Relaxed structures: Im-3m Li(111) on P63/mmc CuS(0001)

7 cells of Li(111) on 12 of CuS(0001), with [12-3] along [1-100]; the film is strained by +0.1% and +0.1% in the plane and +0.1% along its normal. The learned potential PET-MAD placed the film on the substrate, for up to three pairs of terminations. DFT then relaxed up to 6 Å on each side of the interface, with the rest of the substrate held and the rest of the film rigid, and the same atoms of each slab alone.

The interface (Cu72Li84S72), relaxed in r2SCAN+rVV10:
228
Lattice="0 13.0076 0 -11.2649 -6.5038 0 0 0 40.32" pbc="T T F"
Cu -7.535 -4.348 7.439
Cu -9.412 -1.096 7.439
Cu -5.657 -1.096 7.439
Cu -1.903 -1.096 7.439
Cu -7.535 2.156 7.439
Cu -3.78 2.156 7.439
Cu -0.025 2.156 7.439
Cu -9.412 5.407 7.439
Cu -5.657 5.408 7.439
Cu -1.903 5.407 7.439
Cu -3.78 8.659 7.439
Cu -0.025 8.659 7.439
S -9.411 -3.265 7.637
S -5.656 -3.265 7.637
S -7.534 -0.013 7.637
S -3.779 -0.014 7.637
S -0.024 -0.013 7.637
S -9.411 3.238 7.637
S -5.656 3.238 7.637
S -1.901 3.238 7.637
S -7.534 6.49 7.637
S -3.779 6.49 7.637
S -0.024 6.49 7.637
S -1.901 9.742 7.637
S -9.411 -3.251 9.824
S -5.655 -3.251 9.824
S -7.533 0.001 9.824
S -3.778 0.001 9.824
S -0.023 0.001 9.824
S -9.411 3.253 9.824
S -5.655 3.253 9.824
S -1.9 3.253 9.824
S -7.533 6.505 9.824
S -3.778 6.505 9.824
S -0.023 6.505 9.824
S -1.9 9.757 9.824
Cu -9.412 -5.419 10.511
Cu -7.534 -2.167 10.511
Cu -3.779 -2.167 10.511
Cu -9.412 1.084 10.511
Cu -5.657 1.084 10.511
Cu -1.902 1.084 10.511
Cu -7.534 4.336 10.511
Cu -3.779 4.336 10.511
Cu -0.024 4.336 10.511
Cu -5.657 7.588 10.511
Cu -1.902 7.588 10.511
Cu -0.024 10.84 10.511
S -9.387 -5.42 12.819
Cu -7.51 -4.336 12.819
S -7.51 -2.168 12.819
S -3.755 -2.168 12.819
Cu -9.387 -1.084 12.819
Cu -5.632 -1.084 12.819
Cu -1.877 -1.084 12.819
S -9.387 1.084 12.819
S -5.632 1.084 12.819
S -1.877 1.084 12.819
Cu -7.51 2.168 12.819
Cu -3.755 2.168 12.819
Cu 0 2.168 12.819
S -7.51 4.336 12.819
S -3.755 4.336 12.819
S 0 4.336 12.819
Cu -9.387 5.42 12.819
Cu -5.632 5.42 12.819
Cu -1.877 5.42 12.819
S -5.632 7.588 12.819
S -1.877 7.588 12.819
Cu -3.755 8.672 12.819
Cu 0 8.672 12.819
S 0 10.84 12.819
Cu -9.387 -5.42 15.142
Cu -7.51 -2.168 15.142
Cu -3.755 -2.168 15.142
Cu -9.387 1.084 15.142
Cu -5.632 1.084 15.142
Cu -1.877 1.084 15.142
Cu -7.51 4.336 15.142
Cu -3.755 4.336 15.142
Cu 0 4.336 15.142
Cu -5.632 7.588 15.142
Cu -1.877 7.588 15.142
Cu 0 10.84 15.142
S -9.387 -3.252 15.837
S -5.632 -3.252 15.837
S -7.51 0 15.837
S -3.755 0 15.837
S 0 0 15.837
S -9.387 3.252 15.837
S -5.632 3.252 15.837
S -1.877 3.252 15.837
S -7.51 6.504 15.837
S -3.755 6.504 15.837
S 0 6.504 15.837
S -1.877 9.756 15.837
S -9.368 -3.26 17.94
S -5.626 3.22 17.949
S -1.87 3.255 17.94
S -0.017 6.506 17.927
S -5.644 -3.254 18.013
S -7.546 0.036 17.952
S -3.773 0.006 17.973
S -9.411 3.267 17.955
S -11.227 6.517 17.953
S -7.491 6.504 17.954
S -3.758 6.495 17.952
S -1.879 9.769 17.98
Cu -11.25 -4.325 18.636
Cu -9.41 -1.088 18.567
Cu -5.72 -1.049 18.632
Cu -1.823 -1.034 18.613
Cu -5.63 5.383 18.592
Cu -1.884 5.427 18.646
Cu -0.018 8.659 18.636
Cu -7.541 2.206 18.665
Cu -3.73 2.176 18.683
Cu -9.355 5.436 18.68
Cu -7.516 8.649 18.732
Cu -3.759 8.646 18.658
Cu -3.767 -2.049 19.784
Cu -1.856 1.055 20.23
Cu -3.72 4.33 20.25
Cu -0.047 4.345 20.211
Cu -1.986 7.623 20.331
Cu -7.401 -2.232 20.366
Cu -9.262 1.047 20.354
Cu -7.476 4.279 20.372
Cu -9.391 7.576 20.482
Cu -5.528 7.735 20.523
S -9.36 -1.151 20.86
S -11.201 2.047 20.936
S -5.599 5.465 20.889
Cu -0.092 10.751 20.898
S -0.022 2.212 20.982
S -1.881 5.426 21.019
S -1.944 -1.091 21.05
S -7.385 2.103 21.059
S -3.651 2.203 21.053
S -9.384 5.362 21.056
S -5.504 -1.258 21.198
Cu -5.452 0.941 21.239
S -7.548 8.646 21.189
S -3.685 8.634 21.479
Li -11.212 -0.154 21.915
Li -0.07 0.134 21.872
Li -7.617 -0.261 22.018
Li -5.413 3.438 22.017
Li -7.348 6.431 22
Li -9.594 -3.076 22.11
Li -9.355 3.095 22.062
Li -3.79 6.254 22.189
Li -1.818 3.347 22.267
Li -3.537 10.82 22.299
Li -5.844 -3.326 22.395
Li -2.952 0.538 22.584
Li -1.452 8.761 22.652
Li -7.244 1.926 23.419
Li -9.436 5.575 23.437
Li -8.071 -4.504 23.834
Li -5.403 -0.612 23.766
Li -1 11.387 23.801
Li -3.816 8.388 23.951
Li -9.925 0.705 24.281
Li -6.807 4.558 24.392
Li -11.138 -5.091 24.808
Li -1.589 6.068 24.806
Li -4.561 2.248 24.893
Li -7.967 -1.399 24.982
Li -9.486 3.358 25.249
Li -6.103 7.097 25.194
Li -3.291 10.8 25.281
Li -10.629 -2.248 25.621
Li -0.982 8.822 25.744
Li -2.467 0.439 25.754
Li -4.113 5.059 25.778
Li -5.84 -3.154 25.858
Li -7.311 1.336 25.977
Li -8.842 6.212 25.991
Li -8.499 -4.062 26.846
Li -1.932 3.22 26.793
Li -0.318 11.64 26.772
Li -5.153 -0.403 26.877
Li -3.564 7.872 26.886
Li -10.049 0.43 27.055
Li -6.758 4.097 27.078
Li -11.06 -5.129 28.02
Li -7.842 -1.413 28.02
Li -4.623 2.304 28.02
Li -9.451 3.233 28.02
Li -1.404 6.02 28.02
Li -6.232 6.949 28.02
Li -3.014 10.666 28.02
Li -5.69 -3.268 28.892
Li -10.518 -2.339 28.892
Li -2.471 0.448 28.892
Li -7.299 1.377 28.892
Li -4.081 5.094 28.892
Li -8.909 6.023 28.892
Li -0.862 8.81 28.892
Li -8.37 -4.194 30.023
Li -5.152 -0.478 30.023
Li -9.98 0.452 30.023
Li -1.933 3.239 30.023
Li -6.761 4.168 30.023
Li -3.543 7.884 30.023
Li -0.324 11.601 30.023
Li -11.055 -5.125 31.052
Li -7.836 -1.408 31.052
Li -4.617 2.308 31.052
Li -9.445 3.237 31.052
Li -1.399 6.024 31.052
Li -6.227 6.954 31.052
Li -3.008 10.67 31.052
Li -5.687 -3.26 31.708
Li -10.515 -2.331 31.708
Li -2.468 0.456 31.708
Li -7.296 1.385 31.708
Li -4.078 5.102 31.708
Li -8.905 6.031 31.708
Li -0.859 8.818 31.708
Li -8.367 -4.189 33.047
Li -5.148 -0.473 33.047
Li -9.976 0.456 33.047
Li -1.93 3.244 33.047
Li -6.758 4.173 33.047
Li -3.539 7.889 33.047
Li -0.32 11.606 33.047

The strained slab of Im-3m Li(111) alone (Li84), relaxed in r2SCAN+rVV10:
84
Lattice="0 13.0076 0 -11.2649 -6.5038 0 0 0 25.6" pbc="T T F"
Li -11.075 -5.12 7.256
Li -7.856 -1.403 7.256
Li -4.638 2.313 7.256
Li -9.465 3.242 7.256
Li -1.419 6.03 7.256
Li -6.247 6.959 7.256
Li -3.028 10.675 7.256
Li -5.706 -3.262 8.541
Li -10.533 -2.333 8.541
Li -2.487 0.454 8.541
Li -7.315 1.383 8.541
Li -4.096 5.1 8.541
Li -8.924 6.029 8.541
Li -0.878 8.816 8.541
Li -8.384 -4.192 9.223
Li -5.165 -0.476 9.223
Li -9.993 0.453 9.223
Li -1.947 3.24 9.223
Li -6.774 4.17 9.223
Li -3.556 7.886 9.223
Li -0.337 11.602 9.223
Li -11.065 -5.123 10.29
Li -7.846 -1.406 10.29
Li -4.628 2.31 10.29
Li -9.456 3.239 10.29
Li -1.409 6.027 10.29
Li -6.237 6.956 10.29
Li -3.018 10.672 10.29
Li -5.698 -3.265 11.352
Li -10.526 -2.336 11.352
Li -2.48 0.451 11.352
Li -7.308 1.38 11.352
Li -4.089 5.097 11.352
Li -8.917 6.026 11.352
Li -0.871 8.813 11.352
Li -8.377 -4.194 12.267
Li -5.159 -0.477 12.267
Li -9.986 0.452 12.267
Li -1.94 3.239 12.267
Li -6.768 4.168 12.267
Li -3.549 7.885 12.267
Li -0.331 11.601 12.267
Li -11.057 -5.122 13.316
Li -7.838 -1.406 13.316
Li -4.62 2.311 13.316
Li -9.447 3.24 13.316
Li -1.401 6.027 13.316
Li -6.229 6.956 13.316
Li -3.01 10.673 13.316
Li -5.687 -3.261 14.188
Li -10.514 -2.332 14.188
Li -2.468 0.455 14.188
Li -7.296 1.384 14.188
Li -4.077 5.101 14.188
Li -8.905 6.03 14.188
Li -0.859 8.817 14.188
Li -8.367 -4.187 15.319
Li -5.149 -0.471 15.319
Li -9.976 0.458 15.319
Li -1.93 3.246 15.319
Li -6.758 4.175 15.319
Li -3.539 7.891 15.319
Li -0.321 11.608 15.319
Li -11.051 -5.118 16.348
Li -7.833 -1.402 16.348
Li -4.614 2.315 16.348
Li -9.442 3.244 16.348
Li -1.396 6.031 16.348
Li -6.223 6.96 16.348
Li -3.005 10.677 16.348
Li -5.684 -3.253 17.005
Li -10.511 -2.324 17.005
Li -2.465 0.463 17.005
Li -7.293 1.392 17.005
Li -4.074 5.109 17.005
Li -8.902 6.038 17.005
Li -0.856 8.825 17.005
Li -8.363 -4.183 18.344
Li -5.145 -0.466 18.344
Li -9.973 0.463 18.344
Li -1.926 3.25 18.344
Li -6.754 4.179 18.344
Li -3.536 7.896 18.344
Li -0.317 11.612 18.344
